Relaxed surfaces of Ti4N (Cmmm)

Miller indices refer to the conventional cell with roughly a = 7.0 Å, b = 7.0 Å, c = 3.0 Å. A slab's termination, or an adsorbate's site, needn't be the most stable one. Unless it was free, the lattice is the bulk crystal's, which may come from another functional.

A (201) slab with Cl added as an adsorbate (ClN8Ti32), relaxed in RPBE with the first 20 atoms held:
41
Lattice="-4.2271 5.604 0 -7.4294 -5.604 0 0 0 22.0365" pbc="T T F"
N -8.722 -2.183 6.183
N -2.894 -2.183 6.183
Ti -7.088 -0.95 6.27
Ti -1.26 -0.95 6.27
Ti -7.499 -3.785 6.43
Ti -9.927 -0.566 6.43
Ti -4.099 -0.566 6.43
Ti -5.897 1.819 6.43
Ti -4.555 -3.435 6.608
Ti -2.953 2.169 6.608
Ti -8.634 -2.116 8.455
Ti -2.805 -2.116 8.455
Ti -5.718 -1.72 8.541
Ti -7.451 0.578 8.541
Ti -1.623 0.578 8.541
Ti -4.117 3.884 8.541
N -4.49 -3.387 8.645
N -2.889 2.217 8.645
Ti -6.172 -4.656 8.836
Ti -4.571 0.948 8.836
Ti -4.448 -3.355 10.712
Ti -2.847 2.249 10.693
N -6.129 -4.623 10.88
N -4.529 0.98 10.885
Ti -7.4 -2.985 10.983
Ti -9.13 -0.691 10.983
Ti -3.298 -0.694 11.039
Ti -5.8 2.624 11.039
Ti -6.218 -0.294 11.069
Ti -0.39 -0.295 11.08
Ti -6.078 -4.584 12.897
Ti -4.453 1.037 12.909
Ti -4.939 -1.813 13.143
Ti -7.328 1.353 13.143
Ti -1.515 1.398 13.093
Ti -3.299 3.763 13.093
Ti -7.79 -1.479 13.244
Ti -1.861 -1.404 13.348
N -6.141 -0.236 13.308
N -0.259 -0.196 13.362
Cl -3.388 -2.555 14.994

A (201) slab with Cl added as an adsorbate (ClN8Ti32), relaxed in RPBE with the first 20 atoms held:
41
Lattice="-4.2271 5.604 0 -7.4294 -5.604 0 0 0 22.0365" pbc="T T F"
N -8.722 -2.183 6.183
N -2.894 -2.183 6.183
Ti -7.088 -0.95 6.27
Ti -1.26 -0.95 6.27
Ti -7.499 -3.785 6.43
Ti -9.927 -0.566 6.43
Ti -4.099 -0.566 6.43
Ti -5.897 1.819 6.43
Ti -4.555 -3.435 6.608
Ti -2.953 2.169 6.608
Ti -8.634 -2.116 8.455
Ti -2.805 -2.116 8.455
Ti -5.718 -1.72 8.541
Ti -7.451 0.578 8.541
Ti -1.623 0.578 8.541
Ti -4.117 3.884 8.541
N -4.49 -3.387 8.645
N -2.889 2.217 8.645
Ti -6.172 -4.656 8.836
Ti -4.571 0.948 8.836
Ti -4.446 -3.354 10.714
Ti -2.843 2.252 10.693
N -6.128 -4.622 10.9
N -4.53 0.979 10.892
Ti -7.393 -2.985 10.99
Ti -9.128 -0.685 10.989
Ti -3.295 -0.68 10.99
Ti -5.787 2.622 10.991
Ti -6.211 -0.288 11.075
Ti -0.385 -0.29 11.057
Ti -6.092 -4.595 12.938
Ti -4.45 1.039 12.922
Ti -1.535 1.373 13.083
Ti -3.328 3.75 13.083
Ti -4.96 -1.834 13.156
Ti -7.772 -1.467 13.223
Ti -1.91 -1.44 13.225
Ti -7.353 1.339 13.157
N -6.123 -0.222 13.334
N -0.296 -0.224 13.344
Cl -9.018 1.989 14.941

A (201) slab with CO added as an adsorbate (CN4OTi16), relaxed in RPBE with the first 10 atoms held:
22
Lattice="5.8283 0 0 1.6012 5.604 0 0 0 22.0365" pbc="T T F"
N 4.536 3.421 6.183
Ti 6.17 4.654 6.27
Ti 5.76 1.819 6.431
Ti 3.331 5.039 6.431
Ti 2.875 2.169 6.608
Ti 4.205 0.579 8.54
Ti 4.624 3.488 8.455
Ti 1.712 3.884 8.54
N 2.939 2.217 8.645
Ti 1.258 0.949 8.836
Ti 2.989 2.254 10.666
N 1.308 0.987 10.935
Ti 5.866 2.617 11.001
Ti 4.128 4.921 11.001
Ti 7.044 5.314 11.072
Ti 1.406 1.061 13.004
Ti 4.353 1.318 13.124
Ti 2.463 3.824 13.124
Ti 5.397 4.071 13.323
N 7.083 5.343 13.322
C 2.722 2.053 14.157
O 3.842 2.898 14.382

A (201) slab with CO added as an adsorbate (CN4OTi16), relaxed in RPBE with the first 10 atoms held:
22
Lattice="5.8283 0 0 1.6012 5.604 0 0 0 22.0365" pbc="T T F"
N 4.536 3.421 6.183
Ti 6.17 4.654 6.27
Ti 5.76 1.819 6.431
Ti 3.331 5.039 6.431
Ti 2.875 2.169 6.608
Ti 4.205 0.579 8.54
Ti 4.624 3.488 8.455
Ti 1.712 3.884 8.54
N 2.939 2.217 8.645
Ti 1.258 0.949 8.836
Ti 2.977 2.248 10.683
N 1.31 0.989 10.93
Ti 5.873 2.632 10.984
Ti 4.142 4.925 10.984
Ti 7.065 5.329 11.073
Ti 1.445 1.091 12.982
Ti 4.336 1.368 13.134
Ti 2.506 3.795 13.131
N 7.144 5.39 13.276
Ti 5.367 4.048 13.428
O 2.839 2.141 14.402
C 3.965 2.995 14.394

A (201) slab with F added as an adsorbate (FN8Ti32), relaxed in r2SCAN with the first 20 atoms held:
41
Lattice="-4.1613 5.5389 0 -7.3724 -5.5389 0 0 0 21.9674" pbc="T T F"
N -8.635 -2.155 6.193
N -2.868 -2.155 6.193
Ti -7.015 -0.938 6.263
Ti -1.248 -0.938 6.263
Ti -7.424 -3.754 6.416
Ti -9.834 -0.546 6.416
Ti -4.067 -0.546 6.416
Ti -5.818 1.785 6.416
Ti -4.521 -3.396 6.599
Ti -2.915 2.143 6.599
Ti -8.551 -2.091 8.435
Ti -2.784 -2.091 8.435
Ti -5.665 -1.694 8.522
Ti -7.365 0.569 8.522
Ti -1.598 0.569 8.522
Ti -4.06 3.845 8.522
N -4.454 -3.347 8.616
N -2.849 2.192 8.616
Ti -6.123 -4.6 8.811
Ti -4.517 0.939 8.811
Ti -4.404 -3.308 10.673
Ti -2.798 2.231 10.651
N -6.073 -4.563 10.844
N -4.469 0.975 10.844
Ti -7.33 -2.94 10.937
Ti -9.025 -0.683 10.937
Ti -3.255 -0.68 10.967
Ti -6.145 -0.284 11.022
Ti -0.374 -0.282 11.027
Ti -5.721 2.601 10.967
Ti -6.019 -4.523 12.843
Ti -4.391 1.033 12.847
Ti -1.504 1.381 13.044
Ti -3.254 3.709 13.045
Ti -4.835 -1.781 13.1
Ti -7.218 1.391 13.099
Ti -7.704 -1.455 13.196
Ti -1.873 -1.407 13.238
N -6.072 -0.229 13.223
N -0.263 -0.198 13.268
F -3.296 -2.476 14.279

A (201) slab with F added as an adsorbate (FN8Ti32), relaxed in r2SCAN with the first 20 atoms held:
41
Lattice="-4.1613 5.5389 0 -7.3724 -5.5389 0 0 0 21.9674" pbc="T T F"
N -8.635 -2.155 6.193
N -2.868 -2.155 6.193
Ti -7.015 -0.938 6.263
Ti -1.248 -0.938 6.263
Ti -7.424 -3.754 6.416
Ti -9.834 -0.546 6.416
Ti -4.067 -0.546 6.416
Ti -5.818 1.785 6.416
Ti -4.521 -3.396 6.599
Ti -2.915 2.143 6.599
Ti -8.551 -2.091 8.435
Ti -2.784 -2.091 8.435
Ti -5.665 -1.694 8.522
Ti -7.365 0.569 8.522
Ti -1.598 0.569 8.522
Ti -4.06 3.845 8.522
N -4.454 -3.347 8.616
N -2.849 2.192 8.616
Ti -6.123 -4.6 8.811
Ti -4.517 0.939 8.811
Ti -4.404 -3.309 10.659
Ti -2.796 2.232 10.656
N -6.077 -4.566 10.858
Ti -7.317 -2.939 10.937
Ti -9.021 -0.671 10.937
Ti -3.257 -0.674 10.948
N -4.47 0.975 10.862
Ti -5.716 2.598 10.948
Ti -6.136 -0.277 11.026
Ti -0.37 -0.278 11.006
Ti -6.018 -4.521 12.883
Ti -4.392 1.033 12.875
Ti -1.505 1.382 13.037
Ti -3.253 3.708 13.037
Ti -4.923 -1.839 13.096
Ti -7.695 -1.449 13.144
Ti -7.299 1.322 13.096
Ti -1.878 -1.411 13.169
N -6.053 -0.215 13.249
N -0.277 -0.208 13.255
F -4.726 -3.551 14.247

A (201) slab with CO added as an adsorbate (CN8OTi32), relaxed in RPBE with the first 20 atoms held:
42
Lattice="-4.2271 5.604 0 -7.4294 -5.604 0 0 0 22.0365" pbc="T T F"
N -8.722 -2.183 6.183
N -2.894 -2.183 6.183
Ti -7.088 -0.95 6.27
Ti -1.26 -0.95 6.27
Ti -7.499 -3.785 6.43
Ti -9.927 -0.566 6.43
Ti -4.099 -0.566 6.43
Ti -5.897 1.819 6.43
Ti -4.555 -3.435 6.608
Ti -2.953 2.169 6.608
Ti -8.634 -2.116 8.455
Ti -2.805 -2.116 8.455
Ti -5.718 -1.72 8.541
Ti -7.451 0.578 8.541
Ti -1.623 0.578 8.541
Ti -4.117 3.884 8.541
N -4.49 -3.387 8.645
N -2.889 2.217 8.645
Ti -6.172 -4.656 8.836
Ti -4.571 0.948 8.836
Ti -4.438 -3.347 10.673
Ti -2.849 2.247 10.693
N -6.112 -4.61 10.948
N -4.535 0.976 10.875
Ti -7.395 -2.993 11.02
Ti -9.136 -0.685 11.02
Ti -3.291 -0.685 10.99
Ti -5.79 2.627 10.99
Ti -6.221 -0.297 11.06
Ti -0.379 -0.286 11.108
Ti -4.434 1.052 12.893
Ti -6.053 -4.565 13.038
Ti -4.933 -1.76 13.119
Ti -7.274 1.344 13.118
Ti -1.545 1.35 13.095
Ti -3.353 3.747 13.095
Ti -7.788 -1.478 13.282
Ti -1.999 -1.509 13.325
N -6.125 -0.224 13.338
N -0.341 -0.257 13.365
C -4.709 -3.553 14.136
O -3.594 -2.712 14.385

A (201) slab with CO added as an adsorbate (CN8OTi32), relaxed in RPBE with the first 20 atoms held:
42
Lattice="-4.2271 5.604 0 -7.4294 -5.604 0 0 0 22.0365" pbc="T T F"
N -8.722 -2.183 6.183
N -2.894 -2.183 6.183
Ti -7.088 -0.95 6.27
Ti -1.26 -0.95 6.27
Ti -7.499 -3.785 6.43
Ti -9.927 -0.566 6.43
Ti -4.099 -0.566 6.43
Ti -5.897 1.819 6.43
Ti -4.555 -3.435 6.608
Ti -2.953 2.169 6.608
Ti -8.634 -2.116 8.455
Ti -2.805 -2.116 8.455
Ti -5.718 -1.72 8.541
Ti -7.451 0.578 8.541
Ti -1.623 0.578 8.541
Ti -4.117 3.884 8.541
N -4.49 -3.387 8.645
N -2.889 2.217 8.645
Ti -6.172 -4.656 8.836
Ti -4.571 0.948 8.836
Ti -8.631 2.209 10.672
Ti -2.8 2.168 10.699
N -6.133 -4.589 10.93
N -4.536 0.983 10.916
Ti -7.349 -2.905 11.047
Ti -9.193 -0.69 10.961
Ti -3.374 -0.741 10.989
Ti -5.72 2.699 10.975
Ti -6.283 -0.171 11.072
Ti -0.429 -0.194 11.055
Ti -10.271 1.009 13.048
Ti -4.429 0.975 12.953
Ti -3.441 3.763 13.009
C -7.136 -2.884 13.242
Ti -5.267 -1.925 13.244
Ti -1.982 -1.271 13.227
Ti -1.412 1.544 13.181
Ti -7.269 1.624 13.172
N -0.311 -0.16 13.317
Ti -7.941 -1.095 13.359
N -6.169 -0.068 13.369
O -8.804 2.042 14.158

A (201) slab with H added as an adsorbate (HN8Ti32), relaxed in RPBE with the first 20 atoms held:
41
Lattice="-4.2271 5.604 0 -7.4294 -5.604 0 0 0 22.0365" pbc="T T F"
N -8.722 -2.183 6.183
N -2.894 -2.183 6.183
Ti -7.088 -0.95 6.27
Ti -1.26 -0.95 6.27
Ti -7.499 -3.785 6.43
Ti -9.927 -0.566 6.43
Ti -4.099 -0.566 6.43
Ti -5.897 1.819 6.43
Ti -4.555 -3.435 6.608
Ti -2.953 2.169 6.608
Ti -8.634 -2.116 8.455
Ti -2.805 -2.116 8.455
Ti -5.718 -1.72 8.541
Ti -7.451 0.578 8.541
Ti -1.623 0.578 8.541
Ti -4.117 3.884 8.541
N -4.49 -3.387 8.645
N -2.889 2.217 8.645
Ti -6.172 -4.656 8.836
Ti -4.571 0.948 8.836
Ti -4.445 -3.353 10.711
Ti -2.844 2.251 10.697
N -6.126 -4.621 10.892
N -4.53 0.979 10.889
Ti -7.401 -2.986 10.995
Ti -9.131 -0.692 10.995
Ti -3.295 -0.684 10.995
Ti -5.79 2.624 10.995
Ti -6.215 -0.292 11.067
Ti -0.387 -0.292 11.078
Ti -6.073 -4.581 12.92
Ti -4.463 1.03 12.919
Ti -4.877 -1.817 13.146
Ti -7.314 1.414 13.146
Ti -1.527 1.372 13.104
Ti -3.327 3.759 13.104
Ti -7.773 -1.467 13.263
Ti -1.931 -1.456 13.286
N -6.137 -0.233 13.315
N -0.292 -0.221 13.358
H -3.36 -2.535 14.222

A (201) slab with H added as an adsorbate (HN8Ti32), relaxed in RPBE with the first 20 atoms held:
41
Lattice="-4.2271 5.604 0 -7.4294 -5.604 0 0 0 22.0365" pbc="T T F"
N -8.722 -2.183 6.183
N -2.894 -2.183 6.183
Ti -7.088 -0.95 6.27
Ti -1.26 -0.95 6.27
Ti -7.499 -3.785 6.43
Ti -9.927 -0.566 6.43
Ti -4.099 -0.566 6.43
Ti -5.897 1.819 6.43
Ti -4.555 -3.435 6.608
Ti -2.953 2.169 6.608
Ti -8.634 -2.116 8.455
Ti -2.805 -2.116 8.455
Ti -5.718 -1.72 8.541
Ti -7.451 0.578 8.541
Ti -1.623 0.578 8.541
Ti -4.117 3.884 8.541
N -4.49 -3.387 8.645
N -2.889 2.217 8.645
Ti -6.172 -4.656 8.836
Ti -4.571 0.948 8.836
Ti -4.445 -3.353 10.694
Ti -2.842 2.253 10.702
N -6.126 -4.621 10.896
N -4.528 0.981 10.903
Ti -7.391 -2.983 10.988
Ti -9.125 -0.683 10.988
Ti -3.3 -0.684 11.003
Ti -5.792 2.619 11.003
Ti -6.21 -0.288 11.08
Ti -0.381 -0.287 11.073
Ti -6.043 -4.558 12.942
Ti -4.466 1.028 12.938
Ti -4.944 -1.869 13.132
Ti -7.382 1.364 13.132
Ti -1.509 1.385 13.106
Ti -3.31 3.772 13.106
Ti -7.771 -1.465 13.256
Ti -1.907 -1.438 13.26
N -6.13 -0.228 13.342
N -0.278 -0.21 13.352
H -4.754 -3.586 14.109

A (201) slab with N added as an adsorbate (N9Ti32), relaxed in RPBE with the first 20 atoms held:
41
Lattice="-4.2271 5.604 0 -7.4294 -5.604 0 0 0 22.0365" pbc="T T F"
N -8.722 -2.183 6.183
N -2.894 -2.183 6.183
Ti -7.088 -0.95 6.27
Ti -1.26 -0.95 6.27
Ti -7.499 -3.785 6.43
Ti -9.927 -0.566 6.43
Ti -4.099 -0.566 6.43
Ti -5.897 1.819 6.43
Ti -4.555 -3.435 6.608
Ti -2.953 2.169 6.608
Ti -8.634 -2.116 8.455
Ti -2.805 -2.116 8.455
Ti -5.718 -1.72 8.541
Ti -7.451 0.578 8.541
Ti -1.623 0.578 8.541
Ti -4.117 3.884 8.541
N -4.49 -3.387 8.645
N -2.889 2.217 8.645
Ti -6.172 -4.656 8.836
Ti -4.571 0.948 8.836
Ti -4.49 -3.283 10.702
Ti -2.91 2.328 10.708
Ti -7.443 -3.037 10.941
N -10.341 0.976 10.901
N -4.519 0.974 10.899
Ti -3.216 -0.651 11
Ti -5.854 2.561 10.958
Ti -9.043 -0.649 11.066
Ti -6.106 -0.399 11.075
Ti -4.543 5.226 11.062
Ti -4.498 1.07 12.94
Ti -6.131 -4.532 12.953
Ti -1.558 1.254 13.031
Ti -4.67 -1.844 13.146
Ti -7.459 1.094 13.085
Ti -3.09 3.873 13.202
Ti -6.023 3.975 13.245
Ti -7.506 -1.683 13.324
N -8.974 -0.347 13.324
N -4.483 5.328 13.317
N -6.005 -0.314 13.352
